Relaxed structures from a DFT study of interstitial Li at the In core of the Lomer edge dislocation in InP (F-43m)

They can include metastable forms and reference structures, such as a clean host or a free molecule. Learned potentials proposed many of the starting structures, and made any amorphous part.

The defect in the dipole's cell (In280LiP280, charge +1), relaxed in r2SCAN:
561
Lattice="20.6708 -20.9767 -2.0937 20.6722 20.9767 2.0832 0 0 16.707" pbc="T T T"
In 20.691 -18.764 -0.006
P 22.844 -17.255 -0.007
P 18.722 -17.208 -0.005
In 21.259 -12.772 -0.006
In 25.392 -12.799 -0.008
In 17.206 -12.645 -0.005
In 13.131 -12.446 -0.004
P 23.344 -11.26 -0.007
P 27.552 -11.348 -0.008
P 19.281 -11.2 -0.005
P 11.022 -11.094 -0.004
P 15.231 -11.096 -0.005
In 8.949 -6.92 -0.004
In 13.095 -6.92 -0.005
In 17.189 -6.832 -0.004
In 21.203 -6.742 -0.005
In 25.36 -6.737 -0.007
In 29.584 -6.651 -0.008
In 33.804 -6.651 -0.009
P 11.022 -5.54 -0.01
P 6.935 -5.431 -0.002
P 15.11 -5.433 -0.004
P 19.127 -5.229 -0.005
P 23.24 -5.227 -0.006
P 27.417 -5.176 -0.007
P 35.97 -5.176 -0.009
P 31.694 -5.061 -0.008
In 9.652 -1.218 -0.011
In 12.389 -1.217 -0.003
In 5.704 -0.855 -0.008
In 16.341 -0.855 -0.013
In 1.555 -0.77 -0.002
In 20.489 -0.77 -0.007
In 24.694 -0.736 -0.007
In 38.694 -0.736 -0.01
In 28.972 -0.646 -0.007
In 34.416 -0.646 -0.009
In 13.633 2.017 2.044
P 20.225 -20.21 2.083
In 23.115 -15.782 2.082
In 18.998 -15.742 2.083
P 25.271 -14.305 2.082
P 21.105 -14.247 2.083
P 17.115 -14.078 2.084
In 19.296 -9.755 2.084
In 23.363 -9.759 2.082
In 27.549 -9.796 2.081
In 11.022 -9.692 2.085
In 15.218 -9.694 2.084
P 8.922 -8.323 2.085
P 13.122 -8.323 2.084
P 17.271 -8.253 2.084
P 25.453 -8.257 2.081
P 21.314 -8.219 2.083
P 29.622 -8.207 2.081
In 11.021 -4.145 2.079
In 7.061 -4.02 2.089
In 14.986 -4.024 2.087
In 18.905 -3.77 2.084
In 23.022 -3.742 2.082
In 27.266 -3.663 2.081
In 36.122 -3.663 2.079
In 31.694 -3.51 2.08
P 9.078 -2.581 2.074
P 12.968 -2.586 2.077
P 5.253 -2.284 2.084
P 16.789 -2.283 2.08
P 20.885 -2.223 2.083
P 25.05 -2.208 2.082
P 38.337 -2.208 2.078
P 29.366 -2.115 2.081
P 34.021 -2.116 2.079
In 8.419 2.013 2.054
In 4.182 2.179 2.084
In 17.863 2.18 2.078
In 22.025 2.213 2.082
In 26.11 2.251 2.082
In 37.278 2.252 2.078
In 29.919 2.762 2.081
In 33.469 2.761 2.08
P 11.021 3.184 2.114
P 6.42 3.63 2.084
P 15.628 3.634 2.082
P 19.872 3.723 2.083
P 23.994 3.769 2.083
P 27.812 4.075 2.081
P 35.575 4.074 2.08
P 31.694 4.475 2.08
In 8.943 8.019 2.083
In 13.102 8.019 2.082
In 17.324 8.179 2.082
In 21.458 8.205 2.082
In 25.51 8.332 2.081
In 29.585 8.531 2.081
P 11.023 9.608 2.085
P 15.163 9.629 2.084
P 19.372 9.716 2.084
P 23.436 9.777 2.082
P 27.485 9.881 2.081
In 25.528 14.146 2.082
In 17.357 14.24 2.084
In 21.513 14.235 2.083
P 19.476 15.75 2.083
P 23.589 15.748 2.082
In 20.691 -18.764 4.172
P 22.844 -17.255 4.171
P 18.722 -17.207 4.172
In 21.259 -12.772 4.172
In 25.392 -12.799 4.172
In 17.206 -12.645 4.173
In 13.131 -12.446 4.173
P 23.344 -11.26 4.171
P 27.552 -11.348 4.17
P 19.281 -11.2 4.172
P 11.022 -11.094 4.174
P 15.231 -11.096 4.173
In 8.95 -6.923 4.174
In 13.094 -6.923 4.173
In 17.191 -6.835 4.173
In 21.205 -6.743 4.171
In 25.36 -6.737 4.17
In 29.584 -6.651 4.17
In 33.804 -6.651 4.169
P 11.022 -5.538 4.174
P 6.934 -5.436 4.174
P 15.111 -5.437 4.174
P 19.128 -5.23 4.172
P 23.24 -5.227 4.171
P 27.417 -5.176 4.17
P 35.97 -5.176 4.168
P 31.694 -5.061 4.169
In 9.629 -1.266 4.17
In 12.423 -1.284 4.178
In 5.702 -0.86 4.176
In 16.339 -0.86 4.172
In 1.557 -0.772 4.176
In 20.485 -0.772 4.172
In 24.692 -0.736 4.171
In 38.695 -0.737 4.167
In 28.971 -0.646 4.17
In 34.416 -0.646 4.168
P 7.945 0.625 4.174
P 14.085 0.632 4.174
P 3.747 0.736 4.176
P 18.292 0.737 4.172
P 22.488 0.767 4.171
P 26.703 0.828 4.17
P 36.684 0.829 4.167
P 30.577 1.379 4.169
P 32.81 1.379 4.169
Li 11.11 1.458 4.174
In 11.02 4.852 4.174
In 6.641 5.116 4.175
In 15.402 5.118 4.173
In 19.601 5.196 4.172
In 23.719 5.235 4.171
In 27.699 5.509 4.169
In 35.689 5.509 4.168
In 31.694 5.829 4.169
P 8.91 6.452 4.174
P 13.132 6.452 4.174
P 17.444 6.672 4.173
P 21.61 6.73 4.171
P 25.6 6.899 4.17
P 29.59 7.139 4.169
P 33.798 7.139 4.168
In 11.023 11.173 4.174
In 15.167 11.181 4.173
In 19.353 11.218 4.172
In 23.421 11.223 4.17
In 27.498 11.283 4.17
P 17.264 12.719 4.173
P 25.445 12.725 4.169
P 13.094 12.77 4.173
P 21.402 12.757 4.171
In 19.695 17.235 4.172
In 23.811 17.207 4.171
P 21.831 18.753 4.17
P 11.021 3.184 6.234
P 20.223 -20.209 6.26
In 23.117 -15.782 6.261
In 18.999 -15.742 6.26
P 25.274 -14.307 6.26
P 21.107 -14.247 6.26
P 17.116 -14.079 6.261
In 19.296 -9.754 6.261
In 23.363 -9.759 6.259
In 27.549 -9.796 6.259
In 11.022 -9.692 6.263
In 15.218 -9.694 6.262
P 8.922 -8.323 6.264
P 13.122 -8.323 6.263
P 17.271 -8.253 6.262
P 25.453 -8.257 6.259
P 21.314 -8.219 6.26
P 29.622 -8.207 6.258
In 11.021 -4.145 6.269
In 7.061 -4.02 6.26
In 14.986 -4.024 6.261
In 18.905 -3.769 6.26
In 23.022 -3.742 6.259
In 27.266 -3.663 6.258
In 36.122 -3.663 6.256
In 31.694 -3.51 6.257
P 9.078 -2.582 6.266
P 12.968 -2.586 6.279
P 5.253 -2.284 6.267
P 16.789 -2.283 6.264
P 20.885 -2.223 6.261
P 25.05 -2.208 6.259
P 38.337 -2.208 6.255
P 29.366 -2.115 6.258
P 34.021 -2.116 6.257
In 8.418 2.013 6.294
In 13.634 2.017 6.303
In 4.182 2.179 6.268
In 17.863 2.18 6.265
In 22.025 2.213 6.26
In 26.11 2.251 6.259
In 37.278 2.252 6.255
In 29.919 2.762 6.257
In 33.469 2.761 6.257
P 6.42 3.631 6.265
P 15.628 3.634 6.265
P 19.872 3.723 6.26
P 23.994 3.769 6.259
P 27.812 4.075 6.258
P 35.575 4.074 6.256
P 31.694 4.476 6.257
In 8.943 8.019 6.266
In 13.102 8.019 6.265
In 17.324 8.179 6.263
In 21.458 8.205 6.26
In 25.51 8.332 6.259
In 29.585 8.53 6.258
P 11.022 9.608 6.263
P 15.163 9.629 6.262
P 19.372 9.716 6.261
P 23.436 9.777 6.259
P 27.485 9.881 6.258
In 25.526 14.143 6.258
In 17.356 14.24 6.261
In 21.512 14.234 6.26
P 19.476 15.75 6.26
P 23.588 15.747 6.259
In 20.697 -18.763 8.349
P 22.854 -17.258 8.348
P 18.725 -17.208 8.348
In 21.259 -12.772 8.349
In 25.393 -12.8 8.349
In 17.206 -12.645 8.35
P 27.556 -11.353 8.345
P 23.345 -11.261 8.348
P 19.281 -11.2 8.349
In 17.189 -6.832 8.349
In 21.204 -6.742 8.348
In 25.361 -6.737 8.347
In 29.584 -6.652 8.346
In 33.803 -6.652 8.346
P 19.127 -5.229 8.349
P 23.24 -5.227 8.348
P 27.418 -5.176 8.347
P 35.97 -5.177 8.345
P 31.694 -5.061 8.346
In 9.652 -1.218 8.35
In 24.694 -0.736 8.348
In 38.694 -0.736 8.344
In 28.972 -0.646 8.346
In 34.416 -0.646 8.345
P 22.492 0.768 8.349
P 26.705 0.829 8.348
P 36.683 0.829 8.344
P 30.578 1.379 8.346
P 32.81 1.379 8.345
In 23.718 5.235 8.348
In 27.699 5.509 8.346
In 35.689 5.509 8.345
In 31.694 5.829 8.346
P 8.921 6.435 8.345
P 13.124 6.436 8.345
P 21.61 6.729 8.349
P 25.6 6.898 8.347
P 29.589 7.139 8.346
P 33.799 7.139 8.345
In 19.353 11.218 8.35
In 23.421 11.223 8.348
In 27.498 11.283 8.347
P 17.264 12.719 8.35
P 25.445 12.725 8.347
P 21.402 12.757 8.348
In 19.694 17.235 8.349
In 23.811 17.207 8.348
P 21.831 18.753 8.348
In 13.131 -12.446 8.351
P 11.022 -11.094 8.351
P 15.231 -11.096 8.35
In 8.949 -6.92 8.353
In 13.095 -6.92 8.352
P 11.022 -5.54 8.358
P 6.935 -5.431 8.35
P 15.11 -5.433 8.351
In 12.389 -1.217 8.361
In 5.704 -0.855 8.359
In 16.342 -0.855 8.357
In 1.556 -0.77 8.354
In 20.489 -0.77 8.35
P 7.919 0.607 8.368
P 14.126 0.605 8.371
P 3.742 0.735 8.356
P 18.302 0.735 8.352
In 11.023 4.803 8.367
In 6.644 5.112 8.362
In 15.402 5.114 8.362
In 19.599 5.195 8.351
P 17.443 6.67 8.351
In 11.023 11.172 8.352
In 15.167 11.181 8.351
P 13.094 12.77 8.351
P 20.226 -20.209 10.437
In 23.119 -15.783 10.436
In 18.999 -15.742 10.437
P 25.277 -14.311 10.435
P 21.108 -14.248 10.436
P 17.116 -14.079 10.438
In 19.295 -9.753 10.437
In 23.363 -9.758 10.435
In 27.551 -9.8 10.434
In 11.022 -9.691 10.439
In 15.218 -9.693 10.439
P 8.922 -8.322 10.441
P 13.122 -8.322 10.44
P 17.271 -8.251 10.438
P 25.455 -8.259 10.435
P 21.314 -8.219 10.436
P 29.623 -8.209 10.434
In 11.022 -4.124 10.441
In 7.063 -4.016 10.439
In 14.981 -4.016 10.439
In 18.906 -3.769 10.438
In 23.023 -3.741 10.436
In 27.267 -3.663 10.435
In 36.122 -3.663 10.433
In 31.694 -3.509 10.434
P 9.072 -2.573 10.433
P 12.973 -2.574 10.442
P 5.25 -2.284 10.445
P 16.795 -2.285 10.442
P 20.887 -2.223 10.438
P 25.051 -2.208 10.436
P 38.336 -2.208 10.432
P 29.367 -2.115 10.435
P 34.021 -2.115 10.433
In 8.493 2.012 10.447
In 13.55 2.013 10.448
In 4.202 2.181 10.443
In 17.843 2.182 10.439
In 22.019 2.213 10.437
In 26.108 2.252 10.436
In 37.281 2.252 10.432
In 29.919 2.762 10.434
In 33.469 2.761 10.434
P 11.022 3.198 10.439
P 6.452 3.612 10.442
P 15.592 3.612 10.441
P 19.861 3.719 10.438
P 23.991 3.768 10.436
P 27.811 4.074 10.435
P 35.576 4.074 10.433
P 31.694 4.475 10.434
In 8.946 8.008 10.44
In 13.099 8.009 10.439
In 17.324 8.178 10.44
In 21.458 8.205 10.437
In 25.51 8.332 10.435
In 29.585 8.531 10.435
P 11.023 9.603 10.438
P 15.16 9.624 10.437
P 19.372 9.716 10.438
P 23.435 9.777 10.436
P 27.485 9.881 10.435
In 25.528 14.146 10.434
In 17.356 14.239 10.439
In 21.513 14.235 10.437
P 19.476 15.75 10.437
P 23.589 15.748 10.437
In 20.697 -18.763 12.525
P 22.854 -17.258 12.524
P 18.725 -17.208 12.525
In 21.259 -12.772 12.524
In 25.392 -12.8 12.522
In 17.207 -12.645 12.526
In 13.131 -12.446 12.527
P 27.556 -11.352 12.524
P 23.345 -11.261 12.523
P 19.281 -11.199 12.526
P 11.022 -11.094 12.527
P 15.232 -11.096 12.526
In 8.951 -6.915 12.528
In 13.093 -6.915 12.527
In 17.189 -6.831 12.526
In 21.205 -6.743 12.525
In 25.361 -6.738 12.523
In 29.584 -6.652 12.522
In 33.803 -6.652 12.521
P 11.022 -5.532 12.527
P 6.934 -5.431 12.528
P 15.11 -5.431 12.527
P 19.129 -5.231 12.525
P 23.241 -5.228 12.524
P 27.418 -5.176 12.523
P 35.97 -5.177 12.521
P 31.694 -5.061 12.522
In 9.653 -1.223 12.523
In 12.391 -1.224 12.533
In 1.56 -0.769 12.53
In 5.716 -0.848 12.529
In 16.328 -0.847 12.526
In 20.485 -0.769 12.525
In 24.692 -0.736 12.524
In 38.696 -0.736 12.52
In 28.971 -0.646 12.523
In 34.417 -0.646 12.521
P 7.932 0.614 12.528
P 14.112 0.614 12.527
P 3.748 0.735 12.53
P 18.297 0.735 12.525
P 22.49 0.768 12.525
P 26.704 0.829 12.524
P 36.685 0.829 12.52
P 30.578 1.379 12.522
P 32.81 1.379 12.522
In 11.022 4.807 12.527
In 6.648 5.107 12.528
In 15.397 5.108 12.527
In 19.598 5.195 12.525
In 23.717 5.234 12.524
In 27.698 5.509 12.523
In 35.69 5.509 12.522
In 31.694 5.829 12.522
P 8.92 6.439 12.528
P 13.125 6.44 12.527
P 17.439 6.666 12.526
P 21.609 6.729 12.525
P 25.6 6.898 12.524
P 29.589 7.139 12.523
P 33.799 7.139 12.522
In 11.023 11.168 12.527
In 15.165 11.177 12.527
In 19.354 11.219 12.525
In 23.422 11.224 12.524
In 27.498 11.284 12.524
P 17.262 12.717 12.526
P 25.446 12.726 12.523
P 13.093 12.768 12.527
P 21.402 12.758 12.525
In 19.694 17.235 12.526
In 23.811 17.208 12.526
P 21.829 18.753 12.526
P 20.223 -20.209 14.613
In 23.117 -15.782 14.61
In 18.999 -15.742 14.613
P 25.274 -14.307 14.61
P 21.107 -14.247 14.612
P 17.116 -14.079 14.614
In 19.295 -9.753 14.614
In 23.363 -9.759 14.612
In 27.549 -9.796 14.61
In 11.022 -9.691 14.615
In 15.218 -9.693 14.614
P 8.922 -8.322 14.615
P 13.122 -8.322 14.614
P 17.271 -8.251 14.615
P 25.453 -8.257 14.612
P 21.314 -8.219 14.613
P 29.622 -8.207 14.611
In 11.022 -4.124 14.614
In 7.063 -4.016 14.616
In 14.981 -4.016 14.615
In 18.906 -3.769 14.612
In 23.023 -3.742 14.612
In 27.267 -3.663 14.611
In 36.122 -3.663 14.609
In 31.694 -3.51 14.61
P 9.071 -2.573 14.613
P 12.973 -2.573 14.622
P 5.25 -2.285 14.613
P 16.795 -2.285 14.609
P 20.887 -2.224 14.612
P 25.051 -2.208 14.612
P 38.336 -2.208 14.608
P 29.367 -2.115 14.611
P 34.021 -2.116 14.61
In 8.493 2.012 14.609
In 13.55 2.013 14.606
In 4.202 2.181 14.616
In 17.843 2.182 14.611
In 22.019 2.213 14.613
In 26.108 2.252 14.612
In 37.281 2.252 14.609
In 29.918 2.762 14.611
In 33.469 2.761 14.611
P 11.022 3.198 14.615
P 6.452 3.612 14.615
P 15.592 3.612 14.613
P 19.861 3.719 14.613
P 23.99 3.768 14.613
P 27.811 4.074 14.611
P 35.576 4.074 14.61
P 31.694 4.475 14.611
In 8.946 8.008 14.616
In 13.099 8.009 14.615
In 17.324 8.178 14.612
In 21.458 8.205 14.613
In 25.51 8.332 14.612
In 29.585 8.531 14.611
P 11.023 9.604 14.617
P 15.16 9.625 14.616
P 19.372 9.716 14.613
P 23.436 9.778 14.612
P 27.485 9.88 14.612
In 25.528 14.146 14.612
In 17.356 14.239 14.614
In 21.512 14.234 14.613
P 19.475 15.749 14.613
P 23.587 15.746 14.613
P 7.919 0.607 16.688
P 14.125 0.605 16.683
P 3.742 0.735 16.703
P 18.302 0.735 16.699
P 22.492 0.768 16.701
P 26.704 0.829 16.701
P 36.683 0.829 16.697
P 30.577 1.379 16.699
P 32.81 1.379 16.699
In 11.023 4.804 16.687
In 6.644 5.112 16.695
In 15.402 5.114 16.691
In 19.599 5.195 16.7
In 23.718 5.235 16.701
In 27.699 5.509 16.7
In 35.689 5.509 16.698
In 31.694 5.829 16.699
P 8.921 6.436 16.71
P 13.124 6.436 16.71
P 17.443 6.67 16.701
P 21.61 6.729 16.701
P 25.6 6.898 16.7
P 29.589 7.139 16.699
P 33.799 7.139 16.698
In 11.023 11.172 16.703
In 15.167 11.181 16.702
In 19.354 11.218 16.702
In 23.422 11.224 16.701
In 27.498 11.284 16.699
P 17.264 12.719 16.703
P 25.446 12.726 16.7
P 13.094 12.77 16.703
P 21.402 12.757 16.702
In 19.694 17.235 16.702
In 23.811 17.208 16.7
P 21.829 18.753 16.7
